Relaxed structures: amorphous Si53Al25P22 oxide

A learned potential made each cell by melting and quenching, and DFT then relaxed it at 0 K.

A cell of the glass, with its volume free (Al9O67P7Si18), relaxed in r2SCAN+rVV10:
101
Lattice="11.2625 0 0 0 11.2625 0 0 0 11.2625" pbc="T T T"
O 0.451 7.133 0.01
O 6.537 6.915 0.132
O 10.134 0.723 0.314
O 9.379 6.188 0.302
O 9.765 8.664 0.296
O 2.329 9.056 0.26
Al 5.563 4.133 0.491
O 5.049 9.442 0.524
O 2.578 3.808 0.721
O 7.303 4.52 0.756
Al 3.353 5.301 0.931
Si 2.182 2.297 0.972
Si 1.57 7.854 1.015
O 7.833 10.036 1.011
O 7.601 2.001 1.087
P 6.172 1.373 1.157
O 5.181 2.523 1.162
Al 7.813 6.197 1.246
O 0.608 2.235 1.277
O 2.567 6.697 1.404
P 8.799 9.023 1.54
Si 10.886 1.015 1.717
O 4.79 4.987 1.925
O 8.154 7.779 2.038
O 0.714 8.386 2.245
O 0.53 11.01 2.244
O 5.943 0.533 2.425
O 2.734 1.728 2.451
O 9.692 9.627 2.614
O 8.147 5.415 2.864
Si 0.07 9.657 3.004
O 10.134 1.449 3.119
Al 4.745 4.821 3.667
O 8.321 3.054 3.782
O 7.989 0.377 3.95
P 2.752 2.283 3.864
O 3.727 3.412 3.949
Si 6.407 0.221 3.982
P 7.812 4.501 4.003
O 6.325 4.376 4.225
Si 8.987 1.618 4.251
O 1.343 2.711 4.368
O 4.037 6.138 4.46
O 5.898 10.056 4.529
O 0.302 9.482 4.552
O 3.167 1.111 4.766
O 5.757 1.378 4.904
O 10.535 6.825 4.906
O 8.525 5.005 5.255
O 10.907 4.272 5.64
Al 0.388 8.041 5.564
Si 9.968 5.606 5.746
Si 3.46 6.993 5.665
O 1.909 7.227 5.741
O 4.149 8.451 5.689
Si 4.441 1.201 5.842
Si 1.025 3.517 5.81
O 9.207 1.607 5.867
Si 5.177 9.629 5.958
O 2.302 4.389 6.127
O 6.489 6.034 6.462
O 4.463 11 6.512
O 4.233 2.466 6.758
O 0.861 2.403 7.046
O 4.017 6.1 7.116
O 6.151 9.095 7.1
O 11.063 8.365 7.183
O 7.963 10.906 7.186
Si 8.499 1.18 7.343
Al 3.527 4.007 7.291
O 9.732 6.053 7.294
P 5.554 5.81 7.538
O 7.213 2.127 7.637
O 8.486 8.373 7.818
Si 9.866 7.583 7.852
O 5.221 4.313 8.014
Si 7.434 9.58 7.959
P 1.47 2.372 8.486
O 2.214 1.016 8.589
O 9.524 1.188 8.578
Al 5.912 2.66 8.618
O 2.457 3.528 8.642
O 5.944 6.512 8.852
O 4.662 1.644 9.239
O 10.13 7.349 9.477
O 7.037 9.761 9.503
O 0.438 2.429 9.572
Si 3.432 0.779 9.72
O 3.663 10.443 9.768
Al 10.15 1.724 10.098
O 4.141 7.778 10.121
O 6.526 3.249 10.214
Si 5.338 6.717 10.364
O 9.276 3.164 10.585
O 4.543 5.298 10.775
Si 3.793 9.216 10.831
P 10.223 7.267 10.965
O 2.777 1.272 11.14
Al 6.51 10.077 11.095
O 6.048 0.509 11.204
Si 7.853 3.219 11.193

A cell of the glass, with its volume free (Al8O68P8Si18), relaxed in r2SCAN+rVV10:
102
Lattice="11.2635 0 0 0 11.2635 0 0 0 11.2635" pbc="T T T"
Si 11.106 0.298 0.042
Al 2.878 0.435 0.132
Si 4.581 2.934 0.245
O 0.534 5.694 0.216
O 8.146 2.817 0.384
P 7.216 1.627 0.602
O 7.265 7.646 0.642
O 9.306 5.67 0.807
O 5.868 2.183 1.02
O 10.593 3.616 1.081
O 4.543 8.447 1.089
P 10.771 5.245 1.155
O 3.833 3.75 1.401
O 0.041 0.229 1.612
O 7.653 0.61 1.67
O 2.582 0.55 1.797
Al 6.038 7.741 1.78
O 5.308 6.34 2.457
Si 1.322 0.029 2.628
O 11.024 5.554 2.634
O 1.389 9.732 3.004
Si 3.745 3.871 3.056
Si 7.432 0.895 3.347
O 3.159 7.88 3.253
O 6.314 8.689 3.299
O 7.748 2.449 3.436
O 2.461 2.979 3.53
Si 4.156 6.649 3.515
O 3.282 5.322 3.623
O 5.123 3.441 3.686
O 5.981 0.498 3.87
O 1.11 0.849 4.007
Si 2.552 9.17 3.992
O 8.487 11.157 4.125
Al 6.712 3.547 4.339
O 3.583 10.358 4.321
Al 10.87 5.565 4.359
O 7.325 5.139 4.618
Si 1.907 2.068 4.702
O 10.258 3.917 4.685
P 6.126 8.283 4.753
O 4.988 7.223 4.895
O 9.615 6.526 5.021
Al 5.011 10.964 5.03
O 9.888 1.589 5.344
O 7.405 7.7 5.331
O 0.963 5.863 5.398
Si 8.131 6.218 5.438
O 1.885 8.709 5.379
Si 9.064 0.219 5.595
O 5.833 9.498 5.637
O 3.114 1.62 5.682
P 10.54 2.906 5.748
O 0.808 2.648 5.775
O 6.688 2.783 5.9
O 10.121 10.391 6.16
O 7.874 0.511 6.686
O 5.164 0.745 6.684
O 2.65 4.539 6.709
P 1.608 5.57 6.773
Si 6.683 1.599 6.912
Si 2.248 8.513 6.929
O 10.091 3.249 7.141
O 8.026 5.931 7.095
Si 3.741 1.591 7.158
O 2.214 6.941 7.287
O 3.668 9.115 7.378
Si 10.945 10.186 7.537
O 0.967 9.261 7.643
O 0.465 5.318 7.8
O 4.251 2.894 7.927
O 6.165 7.382 7.876
O 6.002 4.908 8.093
O 0.067 0.374 8.152
O 2.701 0.819 8.155
P 6.959 6.129 8.192
Al 5.164 8.81 8.203
O 6.638 2.272 8.403
Al 11.011 3.922 8.524
O 9.784 9.523 8.515
O 6.206 10.218 8.634
Si 5.544 3.466 8.704
Si 1.276 1.214 8.841
O 0.964 2.74 8.945
O 7.628 6.126 9.543
O 9.803 3.859 9.779
O 4.666 8.345 9.849
P 9.568 9.287 10.011
Si 6.777 10.6 10.058
O 5.28 3.749 10.278
O 9.623 7.851 10.362
O 8.219 9.907 10.368
O 1.281 0.585 10.466
O 7.126 0.886 10.514
O 3.775 1.749 10.808
O 10.639 10.087 10.777
O 10.097 1.437 10.856
O 3.246 10.073 10.922
Al 8.395 6.729 11.048
Si 9.721 3.018 11.114
P 4.484 9.203 11.073
O 5.693 10.227 11.201

A cell of the glass, with its volume free (Al8O68P8Si18), relaxed in r2SCAN+rVV10:
102
Lattice="11.2399 0 0 0 11.2399 0 0 0 11.2399" pbc="T T T"
O 7.179 0.745 0.217
O 4.73 9.097 0.234
O 1.878 5.205 0.439
O 8.84 7.634 0.533
Si 5.226 7.589 0.631
O 11.041 9.77 0.708
P 0.645 8.522 0.809
Si 6.52 2.088 0.87
O 4.11 6.707 1.308
Al 9.936 6.359 1.441
O 2.059 8.871 1.393
O 6.531 7.711 1.598
O 7.718 2.862 1.725
Al 3.144 5.322 1.674
O 0.062 7.479 1.721
P 8.064 7.927 1.826
O 5.347 1.702 1.893
O 4.074 3.911 1.954
O 10.442 4.861 2.313
O 8.213 9.337 2.386
O 8.648 6.822 2.72
Si 4.422 2.665 2.878
O 9.834 2.587 3.036
O 0.911 3.103 2.999
Si 2.351 9.269 2.976
P 8.311 2.349 3.073
O 2.211 5.603 3.096
O 8.005 0.894 3.165
P 10.826 3.83 3.312
O 1.635 10.639 3.277
O 3.123 1.889 3.459
O 3.888 9.146 3.469
Al 8.644 10.514 3.653
O 10.319 10.825 3.743
O 1.562 8.106 3.869
O 5.281 3.005 4.21
O 7.812 3.241 4.195
Si 1.811 2.403 4.26
Si 2.246 6.625 4.269
Si 0.498 10.93 4.456
O 10.783 4.275 4.735
O 0.93 1.202 4.893
O 3.719 6.948 4.855
Si 4.358 8.448 4.906
O 5.935 8.451 5.129
O 7.86 10.227 5.124
Si 6.489 3.236 5.233
O 2.044 3.539 5.356
O 1.081 6.396 5.388
Al 0.285 8.114 5.446
O 0.639 9.81 5.608
O 6.42 4.718 5.88
Al 0.88 4.671 6.016
O 10.026 7.646 5.996
Si 6.914 9.412 6.095
O 3.623 9.213 6.165
O 6.763 2.174 6.376
O 9.434 2.155 6.708
O 5.827 10.435 6.822
O 7.645 8.579 7.227
O 11.006 4.164 7.293
O 2.208 5.377 7.295
Si 4.342 10.088 7.328
Si 6.796 5.274 7.354
Al 8.987 7.473 7.355
O 8.224 5.891 7.478
O 3.498 0.188 7.724
Al 7.866 2.306 7.736
P 10.25 2.932 7.747
O 5.564 6.217 7.866
O 1.269 7.665 8.068
O 0.109 1.989 8.356
O 6.697 3.888 8.382
P 1.991 6.33 8.403
O 4.729 2.251 8.778
O 9.164 3.199 8.791
O 9.986 7.71 8.807
O 4.45 9.249 8.752
O 7.411 1.067 8.952
Si 3.665 1.081 9.065
O 3.269 6.776 9.129
Si 0.13 8.373 9.125
O 0.192 9.96 9.17
Si 4.807 6.212 9.276
O 1.038 5.624 9.403
Si 5.533 3.44 9.466
O 2.336 1.771 9.619
O 4.554 4.684 9.742
Si 0.773 2.027 9.848
O 6.604 10.151 9.941
P 7.575 0.095 10.094
Si 4.975 9.931 10.127
O 8.953 10.791 10.241
O 4.283 0.148 10.258
O 5.639 6.983 10.405
O 0.547 3.509 10.489
Al 10.668 10.74 10.524
O 0.857 7.951 10.62
O 0.064 1.044 10.846
P 0.69 4.992 10.796
O 6.178 3.051 10.886
O 10.613 5.576 11.177

A cell of the glass, with its volume free (Al9O67P7Si18), relaxed in r2SCAN+rVV10:
101
Lattice="11.4607 0 0 0 11.4607 0 0 0 11.4607" pbc="T T T"
Al 1.612 1.087 0.001
O 5.372 5.406 0.37
O 1.914 6.391 0.408
O 3.118 1.576 0.612
O 1.479 9.317 0.591
O 6.665 8.035 0.722
O 3.805 8.371 0.657
Al 11.448 10.272 0.882
Si 4.635 1.656 1.009
O 10.588 4.643 1.008
O 0.573 0.369 1.123
P 2.639 8.895 1.437
O 5.004 2.972 1.762
Al 5.036 4.639 1.889
O 5.042 0.385 2.057
Al 2.026 6.277 2.103
Si 6.949 8.551 2.175
O 3.201 10.211 2.174
O 10.774 9.433 2.278
O 8.264 9.532 2.3
P 10.698 4.951 2.527
O 3.454 5.381 2.558
O 2.249 7.962 2.569
O 5.605 9.459 2.6
O 0.507 5.722 2.786
P 4.59 10.601 2.752
O 9.462 5.819 2.883
O 7.273 7.34 3.208
P 9.572 9.527 3.165
O 10.686 3.665 3.33
O 5.658 4.93 3.492
Si 8.648 6.853 3.906
O 9.557 8.22 4.015
O 9.576 10.729 4.043
Si 4.219 5.34 4.096
O 4.362 10.848 4.231
O 9.071 1.988 4.471
O 6.899 11.295 4.536
Si 10.323 2.894 4.843
O 4.232 6.766 4.773
Al 8.5 0.423 4.887
O 3.3 4.279 4.898
O 8.488 6.223 5.339
Si 5.678 10.592 5.269
O 0.135 2.157 5.468
O 5.717 9.015 5.483
O 9.936 4.14 5.811
Al 4.843 7.654 6.09
Si 3.154 4.263 6.535
Si 8.9 5.143 6.514
O 8.744 0.106 6.56
O 5.215 11.28 6.644
O 8.13 8.95 6.899
Al 1.03 1.978 6.957
O 2.455 2.924 7.024
O 2.193 5.509 6.989
O 0.914 7.775 6.978
O 10.64 9.783 6.994
O 7.58 4.49 7.11
O 4.637 4.566 7.059
O 6.198 6.944 7.156
O 3.553 7.84 7.209
Si 9.099 10.224 7.298
O 1.647 0.369 7.496
Si 2.24 7.011 7.556
Al 6.101 5.145 7.671
O 9.663 5.963 7.704
Si 7.058 8.188 7.851
Si 0.093 8.808 7.884
Si 5.169 10.688 8.132
O 11.312 2.362 8.255
O 5.919 9.246 8.343
O 3.57 10.501 8.492
O 1.215 9.702 8.7
P 2.1 10.971 8.655
O 8.897 10.386 8.89
O 5.971 0.297 9.014
Si 9.469 6.9 9.011
O 7.943 7.494 9.042
O 10.609 8.046 8.96
O 2.024 6.986 9.192
O 5.908 4.996 9.426
P 10.924 2.27 9.705
O 10.029 1.053 9.923
O 1.993 0.144 10.004
O 10.036 3.496 10.116
O 4.988 7.179 10.106
O 0.694 4.968 10.21
O 3.504 5.121 10.195
Si 9.257 11.091 10.282
P 4.967 5.678 10.39
Si 2.027 5.899 10.368
O 9.712 6.067 10.398
Si 6.269 0.081 10.596
O 0.642 2.316 10.645
Si 10.666 4.843 10.812
O 7.845 0.006 10.969
O 5.47 10.209 11.006
Al 5.306 8.513 11.211
O 10.206 10.181 11.154
O 5.681 1.405 11.281

A cell of the glass, with its volume free (Al8O68P8Si18), relaxed in r2SCAN+rVV10:
102
Lattice="11.3485 0 0 0 11.3485 0 0 0 11.3485" pbc="T T T"
O 5.32 8.597 0.062
P 1.089 4.678 0.271
Si 1.391 8.795 0.303
O 7.044 6.801 0.423
P 8.366 1.268 0.565
O 2.961 8.232 0.604
O 3.973 10.55 0.762
O 9.79 1.67 0.897
O 0.997 3.236 0.914
Si 2.153 2.1 1.003
P 4.191 9.074 0.984
O 8.089 11.148 0.957
O 0.358 5.643 1.071
Si 8.47 7.238 1.06
O 7.343 2.127 1.327
O 3.493 2.651 1.667
O 8.518 8.712 1.746
O 0.615 8.825 1.683
O 1.329 1.071 2.138
Al 10.818 1.103 2.226
O 8.818 6.156 2.228
Si 8.736 10.219 2.227
O 4.568 8.836 2.459
O 10.164 10.873 2.505
Si 7.13 2.617 2.886
O 7.906 4.015 2.918
Si 3.994 2.707 3.211
O 5.6 2.705 3.182
O 2.56 7.583 3.338
Al 1.225 8.754 3.302
O 10.625 2.26 3.517
P 8.544 5.318 3.489
Si 2.049 0.472 3.638
O 4.924 6.593 3.577
P 4.042 7.741 3.614
O 2.072 10.271 3.571
O 7.804 10.4 3.569
O 3.396 1.304 3.818
O 7.823 1.499 3.853
O 3.49 3.976 3.974
O 9.753 5.011 4.326
P 7.229 0.166 4.507
O 7.599 5.996 4.48
O 0.11 8.417 4.543
O 5.786 0.139 4.663
O 0.953 0.984 4.761
P 0.087 2.298 4.815
O 0.992 3.498 4.887
O 4.127 8.661 4.883
Al 2.539 4.202 5.367
O 8.019 0.059 5.847
Al 8.775 5.805 5.87
O 10.542 2.196 6.03
O 2.632 5.784 6.002
Si 11.047 8.096 6.038
O 9.873 7.04 6.185
Si 4.391 8.849 6.468
O 3.218 3.19 6.648
O 8.698 4.251 6.774
O 5.887 8.383 6.79
O 10.624 9.477 6.824
O 4.093 10.398 6.84
O 0.931 7.555 6.969
O 5.612 3.853 7.135
Si 2.304 6.794 7.158
Al 10.175 3.373 7.28
O 7.336 6.226 7.255
O 3.477 7.868 7.399
Si 7.72 0.267 7.459
O 0.201 4.42 7.502
P 4.356 3.126 7.633
O 8.266 8.683 7.569
Al 7.16 4.504 7.691
Si 6.999 7.749 7.75
O 4.665 1.62 7.799
O 7.632 1.827 7.851
Si 9.56 9.521 8.019
O 6.336 10.969 7.958
Si 4.749 11.329 8.005
O 9.008 11.03 8.229
O 2.099 5.908 8.651
Si 0.482 5.275 8.8
O 9.839 2.717 8.859
O 3.944 3.751 8.974
O 10.686 6.392 9.002
Si 8.294 2.544 9.175
O 7.46 3.91 9.308
O 6.628 7.749 9.321
O 10.11 8.964 9.429
O 4.059 10.984 9.38
Al 3.465 5.203 9.847
Si 10.598 7.58 10.099
O 0.527 4.394 10.163
O 4.8 6.191 10.273
O 8.052 1.48 10.444
O 0.762 7.73 10.617
Si 5.928 7.237 10.674
Al 2.986 11.145 10.695
O 1.579 10.172 10.871
O 2.449 1.404 10.982
O 9.548 7.181 11.242
O 2.585 4.918 11.316
